Relaxed structures from a DFT study of an O vacancy near the interface of amorphous Al2O3 on amorphous In3GaZn2O8

They can include metastable forms and reference structures, such as a clean host or a free molecule. Learned potentials proposed many of the starting structures, and made any amorphous part.

A periodic cell (Al104Ga20In60O315Zn40), relaxed in HSE06:
539
Lattice="11 11 0 -11 11 0 0 0 26.1985" pbc="T T T"
O 7.593 9.385 0.233
O -3.385 9.552 0.231
O 0.352 10.056 0.233
O 0.359 21.074 0.165
In -2.817 3.485 0.445
In -2.665 14.481 0.403
O -5.41 7.39 0.633
In 2.71 14.782 0.64
In 2.619 3.779 0.67
O 5.582 7.147 0.662
Zn 3.548 11.287 0.713
Zn -7.376 11.414 0.735
Zn 6.98 11.136 0.767
Zn -4.083 11.269 0.779
Ga -5.188 5.568 1.02
O 6.073 13.965 1.047
O -1.728 5.111 1.063
In 3.485 7.435 1.094
In -7.502 7.582 1.081
O 1.322 7.7 1.143
In -1.579 9.097 1.112
O -1.604 16.066 1.065
Ga -5.182 16.266 1.079
O 1.358 18.752 1.091
In -1.558 20.036 1.076
O -4.952 14.202 1.16
In 0.22 17.016 1.329
In 0.115 5.992 1.443
O 3.985 16.277 1.393
O 3.938 5.214 1.466
Zn 0.061 2.426 1.587
Zn 0.149 13.39 1.611
O -1.805 2.197 1.696
O 3.282 9.65 1.727
O -7.704 9.762 1.704
O -1.729 13.25 1.765
Zn -9.631 9.787 1.918
O 3.372 12.973 1.853
O -7.66 13.071 1.932
Zn 1.349 9.63 2.016
O 1.185 14.966 2.192
O 1.064 3.97 2.275
O -1.351 18.393 2.343
O -1.486 7.492 2.439
O -5.102 11.148 2.438
O 5.956 10.878 2.474
O 8.913 10.39 2.62
O -10.121 11.802 2.563
O 0.938 11.771 2.609
Zn -2.497 5.725 2.747
O -2.031 10.468 2.679
In 5.48 12.922 2.694
O -4.239 16.637 2.711
O -4.467 5.691 2.764
In -5.595 13.147 2.795
Zn -2.29 16.606 2.793
O -6.958 7.408 3.08
O 3.893 7.305 3.16
Ga 2.464 12.532 3.444
Zn 4.388 16 3.364
Zn -2.079 2.656 3.536
Zn 4.112 5.223 3.475
In 4.306 9.433 3.542
In -6.639 9.508 3.516
Ga 10.359 11.065 3.529
Ga -8.637 12.541 3.468
O 0.607 6.486 3.635
Ga -0.544 11.037 3.585
Zn -1.998 13.655 3.604
O 0.775 17.518 3.584
O 0.339 20.442 3.632
O 0.364 9.401 3.782
O 7.247 12.819 3.947
O -1.576 4.458 4.013
O -3.751 12.943 3.957
O 4.889 14.293 4.042
Ga -0.628 18.73 4.056
Ga -0.728 7.717 4.179
O -4.783 8.957 4.185
In 7.305 10.607 4.246
In -3.654 10.7 4.191
O -6.155 14.573 4.193
O -1.281 15.402 4.195
In 0.921 15.498 4.217
In 0.644 4.422 4.333
O -7.456 11.347 4.272
O 3.64 11.344 4.258
Zn 2.567 18.063 4.291
Zn 2.328 7.121 4.405
In 6.694 6.724 4.54
O -0.906 1.46 4.644
In -4.54 6.952 4.616
O 5.995 8.908 4.659
O -0.87 12.411 4.723
O 3.014 16.228 4.728
O 2.652 5.248 4.826
O 1.863 13.608 4.812
O 1.808 2.58 4.883
O -2.351 18.346 4.861
O -2.419 7.119 5.018
O -7.935 8.699 5.249
O 2.977 8.703 5.357
Zn 1.31 20.469 5.367
O 8.887 10.188 5.631
In -4.659 13.824 5.616
In 6.33 13.876 5.562
O -4.172 4.984 5.655
Zn 1.206 9.405 5.713
O -2.181 10.122 5.712
O -3.754 15.864 5.692
O -0.037 19.056 5.869
In -2.059 4.992 6.043
O 5.226 6.521 5.966
O -0.105 7.983 6.02
Zn -6.669 11.446 6.043
O -4.66 11.439 5.992
Zn 4.441 11.643 5.981
O 6.481 11.599 6.09
In 3.167 3.898 6.217
O 0.039 4.808 6.29
O -5.736 6.978 6.337
Zn 1.008 12.78 6.338
In -1.688 15.419 6.293
O 0.846 15.848 6.321
In 2.919 15.043 6.438
Zn 1.172 1.598 6.502
In 9.125 12.07 6.506
In 4.712 8.346 6.626
In -1.735 11.947 6.603
O -6.487 13.332 6.572
O 4.48 13.508 6.604
O -2.891 2.967 6.792
O -9.764 10.657 6.846
O -2.987 13.703 6.847
In -1.993 19.348 6.752
In -2.089 8.349 6.908
O 0.628 10.884 6.858
Zn 0.537 17.575 7.041
In -7.05 8.267 7.154
Zn -4.918 16.301 7.23
Zn -5.164 5.419 7.308
Zn 0.415 6.427 7.31
O -0.536 13.623 7.253
O 4.503 10.275 7.415
O -0.387 1.979 7.513
O -1.421 17.12 7.546
O -1.761 6.37 7.678
O 7.177 8.681 7.736
O -6.634 10.289 7.655
O 2.137 2.85 7.75
O 2.093 13.587 7.837
O 1.881 18.798 7.894
O 4.333 4.604 7.969
O -3.815 8.759 8.029
In -4.493 10.759 8.01
In 6.537 10.799 8.074
O 4.086 15.751 8.098
Ga 0.956 20.476 8.193
O -2.541 11.594 8.532
O 8.43 11.552 8.529
Ga 0.496 10.271 8.571
O -0.784 19.965 8.633
O 4.62 7.777 8.737
In 4.012 13.35 8.679
In -6.971 13.494 8.659
O -1.011 9.231 8.933
In -3.233 13.747 8.944
In 7.799 13.826 8.888
O -4.036 15.815 8.91
In 0.355 3.076 9.036
O -4.246 4.792 8.959
O -5.029 12.674 8.972
O 6.008 12.717 9.008
In 0.382 13.871 9.121
Zn -2.197 16.504 9.236
Zn -2.445 5.619 9.3
Zn 1.75 7.222 9.269
O -6.606 8.017 9.271
O 1.823 9.364 9.439
In 3.905 9.71 9.416
In 6.592 7.967 9.626
O -1.545 3.906 9.793
O -9.213 9.691 9.84
O 0.173 11.721 9.799
O 3.441 11.699 9.801
O -1.525 14.689 9.84
Zn 2.207 18.542 9.848
In 4.653 5.339 9.879
In -4.49 8.136 9.903
In -7.038 10.078 9.856
O -7.657 12.046 9.976
In 4.699 16.218 10.03
O 5.979 9.93 10.109
O -4.918 10.172 10.275
O -2.514 18.153 10.322
Ga -0.904 19.105 10.286
O -0.072 1.419 10.379
O 1.702 3.816 10.402
Ga -0.981 8.095 10.415
In -1.805 11.088 10.414
In 9.257 11.293 10.405
O 1.631 14.802 10.441
O -2.605 7.203 10.488
Zn -9.423 11.526 10.641
O -6.457 14.361 10.643
O 4.425 14.229 10.659
O 0.446 17.96 10.671
O 3.058 6.476 10.754
O 0.368 6.984 10.771
Zn 1.938 11.102 10.823
Zn -5.16 12.64 10.928
O -3.051 12.673 11.019
Zn 5.936 12.878 11.001
O 7.965 12.871 10.993
O 5.891 6.543 11.078
O 3.101 17.316 11.051
O -5.086 6.453 11.165
O -1.21 20.559 11.477
Ga 2.949 2.956 11.556
Ga 2.832 13.948 11.607
In 1.365 5.429 11.719
O -1.198 9.514 11.671
O 3.392 9.536 11.801
In 1.266 16.401 11.901
In -1.699 3.18 11.971
O -7.305 9.497 11.999
Zn 5.328 10.309 12.137
In -1.957 14.058 12.074
Zn -3.297 17.511 12.121
Zn -3.256 6.437 12.244
In 4.29 7.467 12.178
O 1.987 12.422 12.204
In -6.578 7.438 12.301
O -8.863 12.47 12.298
O 5.314 12.128 12.617
O -0.265 15.013 12.552
O -0.201 4.423 12.7
O -3.12 4.573 12.722
Zn -5.48 10.296 12.695
O -5.701 12.189 12.678
O -3.158 15.674 12.7
O 2.87 4.366 12.755
O -4.809 8.492 12.754
O 5.912 8.626 12.773
O 2.811 15.231 12.874
O -0.939 1.537 13.259
O -1.008 12.378 13.262
Ga -1.137 19.999 13.284
Ga -1.098 8.874 13.423
O -2.499 18.753 13.422
Ga 0.879 1.458 13.6
O -2.371 7.541 13.626
In -8.568 9.412 13.64
In 2.402 9.355 13.643
Ga 0.809 12.434 13.597
O 0.556 19.384 13.718
O 0.581 8.208 13.834
O 3.332 7.491 13.975
O 0.812 16.708 14.036
O 3.353 18.512 14.005
Ga -5.151 12.955 14.219
O 5.544 14.607 14.214
O -5.484 14.803 14.243
Al -3.745 4.098 14.291
Ga 5.95 12.678 14.252
Al -3.743 15.224 14.286
Al -0.035 15.221 14.276
Al 0.075 4.258 14.419
Zn 3.692 4.476 14.418
O -3.326 13.454 14.366
Zn 3.791 15.309 14.446
In 6.965 8.721 14.537
O -9.653 10.943 14.518
O 1.325 10.917 14.494
O 7.696 13.374 14.48
In -3.924 8.568 14.634
O -4.668 10.525 14.669
O 6.454 10.726 14.743
O 0.967 13.853 14.743
O 0.975 2.817 14.799
O 1.235 5.484 14.824
O 9.437 10.013 14.789
O -1.589 9.931 14.875
Al 0.689 18.125 14.977
Al 0.755 7.111 15.218
In -1.882 12.096 15.201
In 9.183 12.132 15.23
O -1.422 4.421 15.347
O -1.465 15.441 15.299
O -3.775 5.547 15.414
O -3.767 16.631 15.402
O -7.959 9.37 15.706
O 3.119 9.433 15.655
Al -7.394 7.622 15.847
O -0.882 18.296 15.826
O 3.985 5.822 15.886
O -5.396 7.664 15.946
Al 3.649 7.681 15.861
O 5.6 7.704 15.898
O 4.025 16.761 15.898
Al -2.088 5.933 16.025
O -0.858 7.249 15.976
O -5.761 12.585 15.962
Al -2.089 16.986 16.005
O 5.285 12.564 16.055
Al -9.19 10.521 16.24
Al 1.845 10.524 16.22
O 1.886 17.892 16.217
O 2.985 3.555 16.27
Al -4.87 11.078 16.32
O 3.018 14.523 16.286
Al -1.298 20.024 16.274
Al 5.692 5.883 16.413
Al -1.277 8.98 16.385
Al 6.244 11.123 16.442
Al -5.28 5.853 16.451
O 1.952 7.14 16.474
O 8.01 8.535 16.547
Al 1.232 13.635 16.537
Al 1.243 2.624 16.596
Al 2.232 5.261 16.564
O -2.98 8.517 16.644
O -0.597 2.042 16.732
O -0.617 13.066 16.66
Al 2.367 16.204 16.691
O -3.181 11.438 16.768
O 2.073 12.13 16.838
O 0.307 9.724 16.891
O 7.946 11.394 16.871
O -8.902 12.12 16.86
O 0.266 20.728 16.906
Al -6.503 13.904 16.961
Al 4.541 13.869 16.992
O 0.674 15.342 16.986
O 0.612 4.298 17.106
Al -1.235 14.661 17.24
O -5.312 15.216 17.231
Al -1.22 3.645 17.3
O 5.689 15.202 17.291
O -5.527 9.848 17.392
O 5.511 9.857 17.394
Al -4.506 8.275 17.513
Al 6.506 8.283 17.469
O -2.124 16.243 17.613
O -2.145 5.224 17.655
O -2.974 13.94 17.741
O 8.032 13.925 17.792
O -7.164 7.756 17.857
O 3.952 7.776 17.874
O -4.402 17.441 17.939
O -4.422 6.436 17.987
Al -3.759 4.465 18.148
Al -3.761 15.493 18.093
O -8.427 10.255 18.215
O 2.604 10.261 18.18
Al -6.937 9.408 18.344
Al 4.101 9.427 18.341
Al -3.091 12.296 18.31
O 2.515 5.321 18.355
Al 7.954 12.293 18.378
O 2.535 16.321 18.439
O -6.812 13.054 18.452
O 4.168 13.06 18.491
Al 0.843 9.634 18.626
O 1.429 2.573 18.744
Al -8.46 12.127 18.707
Al 2.529 12.133 18.691
O 1.419 13.595 18.71
Al 0.815 20.643 18.652
Al 2.68 6.984 18.828
Al 2.683 17.978 18.947
Al 1.089 4.402 19.022
Al 1.08 15.396 19.048
O -4.536 11.66 19.128
O 6.461 11.669 19.128
O -0.796 14.534 19.09
O -0.807 3.523 19.154
O 1.322 8.042 19.167
O 6.81 8.571 19.222
O -0.87 9.127 19.191
O 1.311 19.028 19.151
O -4.216 8.567 19.259
O -1.678 11.925 19.314
O -0.863 20.129 19.258
O 0.04 5.797 19.439
O 9.327 11.945 19.417
O 0.04 16.793 19.426
Al -0.115 1.897 19.514
O -10.225 11.23 19.542
O 0.792 11.237 19.484
Al -0.129 12.892 19.46
Al -3.808 6.836 19.712
Al -3.804 17.846 19.673
O -3.533 15.779 19.845
O -3.547 4.777 19.898
Al -1.577 5.077 19.885
Al -0.349 7.477 19.887
Al -1.583 16.074 19.869
Al -0.357 18.473 19.892
O -2.093 6.852 20.014
Al -5.934 12.593 19.954
Al 5.061 12.594 19.979
O -2.092 17.845 20.007
O -6.49 9.407 20.128
O 4.514 9.407 20.119
Al -1.53 10.39 20.202
Al -4.638 10.046 20.274
Al 6.364 10.025 20.258
Al 9.478 10.394 20.255
O -7.662 11.918 20.394
O 3.297 11.916 20.408
O 3.405 6.811 20.459
O 3.428 17.809 20.535
O 1.829 4.323 20.848
O 5.912 6.432 20.846
O -5.075 6.437 20.916
O -5.097 13.885 20.947
O 1.846 15.33 20.868
O 7.957 10.235 21.035
O -3.032 10.265 21.024
O 5.896 13.861 21.006
O 0.457 1.938 21.247
Al 4.785 7.794 21.23
O 0.453 12.93 21.194
Al -6.182 7.821 21.278
O 5.542 11.397 21.341
Al -4.877 15.685 21.295
Al 3.782 10.517 21.444
Al 0.972 11.213 21.38
O -5.432 11.426 21.359
Al 6.128 15.67 21.355
O 2.08 9.826 21.518
O -8.929 9.851 21.533
Al -7.221 10.527 21.465
Al -10.051 11.223 21.453
O -1.206 4.689 21.593
Al 2.92 5.531 21.557
O 0.109 7.486 21.609
O -1.174 15.664 21.563
Al 2.937 16.52 21.63
O 0.129 18.466 21.603
O -0.575 10.429 21.659
O 10.404 10.437 21.728
O 6.131 8.812 21.915
O -4.846 8.865 21.943
Al 1.371 14.108 22.046
Al 1.359 3.146 22.068
O 4.345 4.634 22.171
O 4.349 15.61 22.242
Al -4.49 12.749 22.278
Al 6.518 12.657 22.316
Al 1.681 8.163 22.356
Al 1.686 19.181 22.363
Al 0.064 5.793 22.471
Al 0.09 16.773 22.461
O 3.607 8.206 22.57
O -7.381 8.291 22.57
Al -3.446 9.638 22.618
Al 7.524 9.574 22.608
O 1.845 6.306 22.731
O -2.826 13.34 22.668
O 8.168 13.312 22.686
O -3.827 15.875 22.807
O 1.858 17.326 22.766
O -3.85 4.874 22.89
Al -2.186 4.16 22.971
O 2.753 13.423 22.992
O -8.245 13.504 23.014
Al -2.161 15.148 22.95
O 0.576 4.071 23.307
O 3.953 10.889 23.256
O -7.029 10.982 23.262
O 0.615 15.047 23.286
O -2.017 8.958 23.415
Al -0.529 10.039 23.363
O 0.992 11.428 23.354
O -9.967 11.471 23.4
O -2.06 19.896 23.437
Al -0.594 20.993 23.406
O 6.951 11.04 23.493
O -3.964 11.15 23.526
Al 4.152 14.383 23.508
Al -6.858 14.484 23.512
O -1.225 5.93 23.73
O 5.577 13.346 23.69
O -5.42 13.44 23.67
O -1.219 16.89 23.701
O 0.737 8.825 23.848
Al 2.618 11.843 23.818
O 0.726 19.839 23.827
Al -8.35 11.936 23.852
O 4.965 6.346 24.17
O -6.005 6.486 24.169
Al 4.101 7.818 24.198
Al -6.852 7.969 24.199
Al -2.445 12.535 24.225
Al -4.46 16.723 24.237
Al -4.448 5.825 24.284
Al 5.382 10.698 24.287
Al -5.59 10.894 24.297
Al 8.638 12.608 24.255
Al -1.759 7.445 24.372
Al -1.778 18.377 24.376
O -1.164 11.333 24.524
O 9.84 11.332 24.519
O -1.678 3.395 24.602
O -1.637 14.375 24.581
O -3.46 7.227 24.791
O 5.359 9.008 24.784
O -5.612 9.19 24.76
O -3.461 18.077 24.828
Al 0.114 14.801 24.937
Al 0.068 3.85 24.961
Al 0.537 0.609 25.308
O 2.788 7.998 25.346
Al 0.507 11.573 25.35
O 4.049 14.32 25.293
O -6.97 14.438 25.305
O 2.819 19.124 25.319
O 2.32 11.568 25.485
O -8.649 11.671 25.525
Al 0.987 8.404 25.619
O 7.484 12.717 25.587
O -3.511 12.807 25.637
Al 5.663 13.38 25.572
Al -5.278 13.654 25.578
O -4.363 15.577 25.584
Al 1.014 19.445 25.582
O -4.328 4.819 25.736
O -0.738 18.764 25.742
O 0.41 2.315 25.826
O -0.77 7.794 25.781
Al 6.528 8.157 25.811
Al -4.434 8.341 25.765
O 5.189 11.608 25.809
O -5.795 11.822 25.804
O 0.434 13.285 25.842
O 1.104 15.9 25.909
O 1.037 4.924 25.977
